Relaxed structures from a DFT study of CH2CH adsorbed on Al-terminated γ-TiAl(110)

They can include metastable forms and reference structures, such as a clean host or a free molecule. Learned potentials proposed many of the starting structures, and made any amorphous part.

A slab (Al48C2H3Ti36), relaxed in rev-vdW-DF2 with the first 48 atoms held:
89
Lattice="12.1905 0 0 -4.0635 11.2331 0 0 0 25" pbc="T T F"
Al 0 1.404 6
Al 4.064 1.404 6
Al 8.127 1.404 6
Al 0 4.212 6
Al 4.064 4.212 6
Al 8.127 4.212 6
Al 0 7.021 6
Al 4.064 7.021 6
Al 8.127 7.021 6
Al 0 9.829 6
Al 4.064 9.829 6
Al 8.127 9.829 6
Ti 2.032 0 7.404
Ti 6.095 0 7.404
Ti 10.159 0 7.404
Ti 2.032 2.808 7.404
Ti 6.095 2.808 7.404
Ti 10.159 2.808 7.404
Ti -2.032 5.617 7.404
Ti 2.032 5.617 7.404
Ti 6.095 5.617 7.404
Ti -2.032 8.425 7.404
Ti 2.032 8.425 7.404
Ti 6.095 8.425 7.404
Al 0 1.404 8.808
Al 4.064 1.404 8.808
Al 8.127 1.404 8.808
Al 0 4.212 8.808
Al 4.064 4.212 8.808
Al 8.127 4.212 8.808
Al 0 7.021 8.808
Al 4.064 7.021 8.808
Al 8.127 7.021 8.808
Al 0 9.829 8.808
Al 4.064 9.829 8.808
Al 8.127 9.829 8.808
Ti 2.032 0 10.212
Ti 6.095 0 10.212
Ti 10.159 0 10.212
Ti 2.032 2.808 10.212
Ti 6.095 2.808 10.212
Ti 10.159 2.808 10.212
Ti -2.032 5.617 10.212
Ti 2.032 5.617 10.212
Ti 6.095 5.617 10.212
Ti -2.032 8.425 10.212
Ti 2.032 8.425 10.212
Ti 6.095 8.425 10.212
Al 0.004 1.402 11.641
Al 4.046 1.407 11.636
Al 0.004 4.202 11.629
Al 4.053 4.217 11.631
Al 8.129 4.205 11.641
Al 0.001 7.032 11.624
Al 4.062 7.027 11.636
Al 8.123 7.005 11.631
Al 0.005 9.839 11.624
Al 4.058 9.837 11.636
Al 8.125 9.83 11.629
Al 8.133 1.413 11.654
Ti -1.995 5.603 13.03
Ti 2.003 5.635 13.017
Ti -2.05 8.421 13.017
Ti 6.119 8.416 13.041
Ti 2.023 8.463 13.049
Ti 6.099 0.084 13.109
Ti 2.05 2.804 13.065
Ti 6.049 2.794 13.086
Ti 10.181 2.8 13.08
Ti 6.084 5.585 13.067
Ti -2.024 11.227 13.054
Ti 6.103 11.228 13.061
Al 8.2 4.23 14.345
Al -0.045 9.804 14.323
Al 0.034 1.394 14.376
Al 0.019 4.21 14.357
Al 3.976 4.253 14.352
Al 0 7.034 14.354
Al 4.049 7.029 14.351
Al 8.132 7.002 14.355
Al 4.093 9.809 14.351
Al 8.138 9.822 14.357
Al 8.225 1.367 14.45
Al 3.83 1.373 14.686
C 6.039 1.518 14.84
H 6.129 2.668 14.961
C 5.324 1.198 16.107
H 5.449 0.186 16.507
H 5.363 1.966 16.895

A slab (Al48C2H3Ti36), relaxed in rev-vdW-DF2 with the first 48 atoms held:
89
Lattice="12.1905 0 0 -4.0635 11.2331 0 0 0 25" pbc="T T F"
Al 0 1.404 6
Al 4.064 1.404 6
Al 8.127 1.404 6
Al 0 4.212 6
Al 4.064 4.212 6
Al 8.127 4.212 6
Al 0 7.021 6
Al 4.064 7.021 6
Al 8.127 7.021 6
Al 0 9.829 6
Al 4.064 9.829 6
Al 8.127 9.829 6
Ti 2.032 0 7.404
Ti 6.095 0 7.404
Ti 10.159 0 7.404
Ti 2.032 2.808 7.404
Ti 6.095 2.808 7.404
Ti 10.159 2.808 7.404
Ti -2.032 5.617 7.404
Ti 2.032 5.617 7.404
Ti 6.095 5.617 7.404
Ti -2.032 8.425 7.404
Ti 2.032 8.425 7.404
Ti 6.095 8.425 7.404
Al 0 1.404 8.808
Al 4.064 1.404 8.808
Al 8.127 1.404 8.808
Al 0 4.212 8.808
Al 4.064 4.212 8.808
Al 8.127 4.212 8.808
Al 0 7.021 8.808
Al 4.064 7.021 8.808
Al 8.127 7.021 8.808
Al 0 9.829 8.808
Al 4.064 9.829 8.808
Al 8.127 9.829 8.808
Ti 2.032 0 10.212
Ti 6.095 0 10.212
Ti 10.159 0 10.212
Ti 2.032 2.808 10.212
Ti 6.095 2.808 10.212
Ti 10.159 2.808 10.212
Ti -2.032 5.617 10.212
Ti 2.032 5.617 10.212
Ti 6.095 5.617 10.212
Ti -2.032 8.425 10.212
Ti 2.032 8.425 10.212
Ti 6.095 8.425 10.212
Al -0.007 1.406 11.634
Al 8.157 1.392 11.602
Al -0.007 4.21 11.629
Al 4.04 4.17 11.643
Al 8.15 4.252 11.602
Al -0.002 7.043 11.624
Al 4.054 6.989 11.631
Al 8.122 7.035 11.638
Al 4.073 9.815 11.616
Al 8.121 9.831 11.642
Al -0.001 9.859 11.641
Al 4.063 1.415 11.729
Ti 6.164 0.007 13.028
Ti 6.264 2.845 12.967
Ti 10.133 2.837 13.011
Ti 1.985 5.587 13.012
Ti -2.021 5.676 13.011
Ti 2.058 8.416 13.012
Ti 6.051 8.381 13.035
Ti 6.093 11.212 13.045
Ti 1.956 0.031 13.143
Ti 6.082 5.581 13.082
Ti -2.024 8.487 13.066
Ti 1.949 2.776 13.239
Al 4.03 4.136 14.315
Al 8.127 7.032 14.349
Al 0.007 7.06 14.347
Al 0.08 9.853 14.341
Al -0.209 1.45 14.397
Al 8.161 1.409 14.356
Al -0.109 4.278 14.355
Al 8.179 4.255 14.355
Al 4.009 6.973 14.362
Al 4.068 9.805 14.351
Al 8.034 9.79 14.367
Al 4.611 1.393 14.599
H 2.262 0.373 15.116
C 1.897 1.468 15.115
C 3.039 2.445 15.245
H 1.274 1.473 16.041
H 3.009 2.998 16.2

A slab (Al48C2H3Ti36), relaxed in rev-vdW-DF2 with the first 48 atoms held:
89
Lattice="12.1905 0 0 -4.0635 11.2331 0 0 0 25" pbc="T T F"
Al 0 1.404 6
Al 4.064 1.404 6
Al 8.127 1.404 6
Al 0 4.212 6
Al 4.064 4.212 6
Al 8.127 4.212 6
Al 0 7.021 6
Al 4.064 7.021 6
Al 8.127 7.021 6
Al 0 9.829 6
Al 4.064 9.829 6
Al 8.127 9.829 6
Ti 2.032 0 7.404
Ti 6.095 0 7.404
Ti 10.159 0 7.404
Ti 2.032 2.808 7.404
Ti 6.095 2.808 7.404
Ti 10.159 2.808 7.404
Ti -2.032 5.617 7.404
Ti 2.032 5.617 7.404
Ti 6.095 5.617 7.404
Ti -2.032 8.425 7.404
Ti 2.032 8.425 7.404
Ti 6.095 8.425 7.404
Al 0 1.404 8.808
Al 4.064 1.404 8.808
Al 8.127 1.404 8.808
Al 0 4.212 8.808
Al 4.064 4.212 8.808
Al 8.127 4.212 8.808
Al 0 7.021 8.808
Al 4.064 7.021 8.808
Al 8.127 7.021 8.808
Al 0 9.829 8.808
Al 4.064 9.829 8.808
Al 8.127 9.829 8.808
Ti 2.032 0 10.212
Ti 6.095 0 10.212
Ti 10.159 0 10.212
Ti 2.032 2.808 10.212
Ti 6.095 2.808 10.212
Ti 10.159 2.808 10.212
Ti -2.032 5.617 10.212
Ti 2.032 5.617 10.212
Ti 6.095 5.617 10.212
Ti -2.032 8.425 10.212
Ti 2.032 8.425 10.212
Ti 6.095 8.425 10.212
Al 0.01 1.404 11.628
Al 4.056 1.388 11.635
Al 8.108 1.4 11.632
Al 0.012 4.206 11.629
Al 4.077 4.208 11.626
Al 8.115 4.218 11.626
Al 0.003 7.022 11.632
Al 4.078 7.032 11.631
Al 8.139 7.03 11.636
Al 4.058 9.836 11.641
Al 8.123 9.836 11.625
Al -0.015 9.81 11.651
Ti 10.152 0.04 13.042
Ti 2.062 2.783 13.045
Ti 6.094 2.808 13.031
Ti 10.121 2.824 13.026
Ti -2.021 5.601 13
Ti 2.091 5.602 13.011
Ti 6.096 5.641 13.062
Ti -2.077 8.414 13.149
Ti 2.044 8.417 13.058
Ti 6.113 8.453 13.064
Ti -2.045 11.18 13.071
Ti 1.981 11.216 13.082
Al -0.033 1.473 14.337
Al 0.01 4.214 14.338
Al 0.123 6.945 14.308
Al 4.085 1.405 14.362
Al 8.107 1.411 14.354
Al 4.078 4.21 14.357
Al 8.125 4.229 14.36
Al 4.08 7.036 14.356
Al 8.104 7.046 14.39
Al 0.036 9.754 14.438
Al 4.06 9.845 14.353
Al 7.969 9.975 14.396
C -2.152 9.605 14.967
C -2.608 8.224 15.487
H -1.955 10.333 15.773
H -1.841 7.647 16.031
H 8.73 8.329 16.201

A slab (Al48C2H3Ti36), relaxed in rev-vdW-DF2 with the first 48 atoms held:
89
Lattice="12.1905 0 0 -4.0635 11.2331 0 0 0 25" pbc="T T F"
Al 0 1.404 6
Al 4.064 1.404 6
Al 8.127 1.404 6
Al 0 4.212 6
Al 4.064 4.212 6
Al 8.127 4.212 6
Al 0 7.021 6
Al 4.064 7.021 6
Al 8.127 7.021 6
Al 0 9.829 6
Al 4.064 9.829 6
Al 8.127 9.829 6
Ti 2.032 0 7.404
Ti 6.095 0 7.404
Ti 10.159 0 7.404
Ti 2.032 2.808 7.404
Ti 6.095 2.808 7.404
Ti 10.159 2.808 7.404
Ti -2.032 5.617 7.404
Ti 2.032 5.617 7.404
Ti 6.095 5.617 7.404
Ti -2.032 8.425 7.404
Ti 2.032 8.425 7.404
Ti 6.095 8.425 7.404
Al 0 1.404 8.808
Al 4.064 1.404 8.808
Al 8.127 1.404 8.808
Al 0 4.212 8.808
Al 4.064 4.212 8.808
Al 8.127 4.212 8.808
Al 0 7.021 8.808
Al 4.064 7.021 8.808
Al 8.127 7.021 8.808
Al 0 9.829 8.808
Al 4.064 9.829 8.808
Al 8.127 9.829 8.808
Ti 2.032 0 10.212
Ti 6.095 0 10.212
Ti 10.159 0 10.212
Ti 2.032 2.808 10.212
Ti 6.095 2.808 10.212
Ti 10.159 2.808 10.212
Ti -2.032 5.617 10.212
Ti 2.032 5.617 10.212
Ti 6.095 5.617 10.212
Ti -2.032 8.425 10.212
Ti 2.032 8.425 10.212
Ti 6.095 8.425 10.212
Al -0.002 1.396 11.63
Al 4.06 1.414 11.618
Al 0 4.223 11.627
Al 4.074 4.218 11.625
Al 8.134 4.197 11.634
Al -0.009 7.033 11.636
Al 4.062 7.017 11.62
Al 8.134 7.018 11.622
Al -0.018 9.818 11.631
Al 8.147 1.381 11.658
Al 4.08 9.851 11.68
Al 8.101 9.86 11.657
Ti 5.994 0.004 13.01
Ti 2.065 2.844 13.005
Ti 10.203 2.814 13.012
Ti -2.038 5.636 13.034
Ti 2.029 5.636 13.035
Ti 6.112 5.6 13.026
Ti 2.037 8.432 13.048
Ti 6.111 8.386 12.953
Ti 2.053 0.015 13.053
Ti 6.093 2.786 13.079
Ti -2.087 8.447 13.085
Ti 10.144 0.006 13.342
Al 0.123 1.513 14.314
Al 0.006 4.249 14.348
Al 4.094 6.997 14.342
Al 4.049 1.421 14.369
Al 8.121 1.47 14.372
Al 4.068 4.229 14.356
Al 8.16 4.215 14.359
Al -0.009 7.038 14.351
Al 8.11 7.026 14.364
Al 3.898 9.704 14.439
Al -0.014 9.821 14.365
Al 8.143 9.882 14.417
C 5.082 11.08 15.302
C 6.512 10.729 15.645
H 8.615 0.278 16.184
H 6.549 9.755 16.173
H 11.049 0.249 16.3

A slab (Al48C2H3Ti36), relaxed in rev-vdW-DF2 with the first 48 atoms held:
89
Lattice="12.1905 0 0 -4.0635 11.2331 0 0 0 25" pbc="T T F"
Al 0 1.404 6
Al 4.064 1.404 6
Al 8.127 1.404 6
Al 0 4.212 6
Al 4.064 4.212 6
Al 8.127 4.212 6
Al 0 7.021 6
Al 4.064 7.021 6
Al 8.127 7.021 6
Al 0 9.829 6
Al 4.064 9.829 6
Al 8.127 9.829 6
Ti 2.032 0 7.404
Ti 6.095 0 7.404
Ti 10.159 0 7.404
Ti 2.032 2.808 7.404
Ti 6.095 2.808 7.404
Ti 10.159 2.808 7.404
Ti -2.032 5.617 7.404
Ti 2.032 5.617 7.404
Ti 6.095 5.617 7.404
Ti -2.032 8.425 7.404
Ti 2.032 8.425 7.404
Ti 6.095 8.425 7.404
Al 0 1.404 8.808
Al 4.064 1.404 8.808
Al 8.127 1.404 8.808
Al 0 4.212 8.808
Al 4.064 4.212 8.808
Al 8.127 4.212 8.808
Al 0 7.021 8.808
Al 4.064 7.021 8.808
Al 8.127 7.021 8.808
Al 0 9.829 8.808
Al 4.064 9.829 8.808
Al 8.127 9.829 8.808
Ti 2.032 0 10.212
Ti 6.095 0 10.212
Ti 10.159 0 10.212
Ti 2.032 2.808 10.212
Ti 6.095 2.808 10.212
Ti 10.159 2.808 10.212
Ti -2.032 5.617 10.212
Ti 2.032 5.617 10.212
Ti 6.095 5.617 10.212
Ti -2.032 8.425 10.212
Ti 2.032 8.425 10.212
Ti 6.095 8.425 10.212
Al 0 1.423 11.619
Al 4.058 1.408 11.644
Al 8.129 1.382 11.625
Al 0.01 4.244 11.645
Al 4.054 4.215 11.635
Al 8.131 4.197 11.609
Al 4.061 7.013 11.646
Al 8.128 7.024 11.619
Al -0.007 9.828 11.639
Al 4.063 9.818 11.633
Al 8.125 9.827 11.617
Al -0.005 7.018 11.671
Ti 1.97 0.025 13.022
Ti 6.146 2.767 13.044
Ti 10.141 2.807 13.005
Ti 6.148 5.57 13.004
Ti 10.104 5.611 13.04
Ti 6.105 8.421 13.043
Ti 6.132 11.226 13.015
Ti 2.007 2.851 13.051
Ti -2.057 8.436 13.053
Ti 2.043 8.426 13.104
Ti 2.034 11.205 13.067
Ti 2.092 5.676 13.254
Al 4.051 1.405 14.348
Al 4.141 4.145 14.326
Al -0.103 4.201 14.341
Al -0.122 9.882 14.339
Al -0.014 1.426 14.353
Al 8.159 1.372 14.352
Al 8.141 4.184 14.353
Al 4.371 6.946 14.422
Al 8.117 7.015 14.357
Al 4.14 9.839 14.352
Al 8.117 9.833 14.351
Al -0.25 7.001 14.512
C 1.735 7.156 14.884
H 2.039 8.247 15.079
C 2.612 6.285 15.64
H 2.24 5.423 16.198
H 3.359 6.816 16.283
